Relaxed crystal structures

Nb2VRe (P4/mmm), no spin, relaxed in r2SCAN:
{"group": "P4/mmm", "cell": {"a": 4.48, "c": 3.173}, "sites": [["Re", "1a", 0, 0, 0], ["V", "1c", 0.5, 0.5, 0], ["Nb", "2e", 0, 0.5, 0.5]]}

Nb4V2Re2H (Imm2), no spin, relaxed in r2SCAN:
{"group": "Imm2", "cell": {"a": 6.412, "b": 6.395, "c": 6.388}, "sites": [["Nb", "4c", 0.2557, 0, 0.995], ["Nb", "4c", 0.2512, 0, 0.4998], ["Re", "4d", 0, 0.2595, 0.2506], ["V", "4d", 0, 0.2509, 0.7477], ["H", "2a", 0, 0, 0.1517]]}

Nb2MoGe (P42/mmc), relaxed in r2SCAN:
{"group": "P4_2/mmc", "cell": {"a": 5.063, "c": 5.08}, "sites": [["Ge", "2c", 0, 0.5, 0], ["Mo", "2e", 0, 0, 0.25], ["Nb", "4k", 0.2489, 0.5, 0.5]]}

Nb2MoSb (P42/mmc), relaxed in r2SCAN:
{"group": "P4_2/mmc", "cell": {"a": 5.211, "c": 5.207}, "sites": [["Sb", "2c", 0, 0.5, 0], ["Mo", "2e", 0, 0, 0.25], ["Nb", "4k", 0.2491, 0.5, 0.5]]}

Nb5MoSb2 (P-4m2), relaxed in r2SCAN:
{"group": "P-4m2", "cell": {"a": 5.246, "c": 5.243}, "sites": [["Mo", "1a", 0, 0, 0], ["Nb", "1d", 0, 0, 0.5], ["Sb", "2g", 0, 0.5, 0.7501], ["Nb", "4k", 0.2496, 0.5, 0.2497]]}

Nb6BiTe (Pm-3), relaxed in r2SCAN:
{"group": "Pm-3", "cell": {"a": 5.312}, "sites": [["Bi", "1a", 0, 0, 0], ["Te", "1b", 0.5, 0.5, 0.5], ["Nb", "6f", 0.2526, 0, 0.5]]}

TaNb5BiTe (Pmm2), relaxed in r2SCAN:
{"group": "Pmm2", "cell": {"a": 5.309, "b": 5.308, "c": 5.316}, "sites": [["Bi", "1a", 0, 0, 0], ["Te", "1d", 0.5, 0.5, 0.504], ["Nb", "2e", 0.2523, 0, 0.4999], ["Nb", "2h", 0.5, 0.2527, 0.0048], ["Ta", "1b", 0, 0.5, 0.2539], ["Nb", "1b", 0, 0.5, 0.7496]]}

Nb6BiTe (Pm-3), relaxed in revTPSS:
{"group": "Pm-3", "cell": {"a": 5.277}, "sites": [["Bi", "1a", 0, 0, 0], ["Te", "1b", 0.5, 0.5, 0.5], ["Nb", "6f", 0.2526, 0, 0.5]]}

Nb6BiTe (P4mm), relaxed in r2SCAN:
{"group": "P4mm", "cell": {"a": 3.44, "c": 14.427}, "sites": [["Te", "1a", 0, 0, 0], ["Nb", "1b", 0.5, 0.5, 0.104], ["Nb", "1a", 0, 0, 0.2122], ["Nb", "1b", 0.5, 0.5, 0.3201], ["Nb", "1a", 0, 0, 0.4326], ["Nb", "1b", 0.5, 0.5, 0.5423], ["Nb", "1a", 0, 0, 0.6441], ["Bi", "1b", 0.5, 0.5, 0.7663]]}

Nb6BiTe (P4/nmm), relaxed in r2SCAN:
{"group": "P4/nmm", "origin": 2, "cell": {"a": 3.439, "c": 28.932}, "sites": [["Te", "2c", 0.25, 0.25, 0.0589], ["Nb", "2c", 0.25, 0.25, 0.8892], ["Nb", "2c", 0.25, 0.25, 0.1647], ["Nb", "2c", 0.25, 0.25, 0.7815], ["Nb", "2c", 0.25, 0.25, 0.2746], ["Nb", "2c", 0.25, 0.25, 0.6707], ["Nb", "2c", 0.25, 0.25, 0.38], ["Bi", "2c", 0.25, 0.25, 0.5587]]}
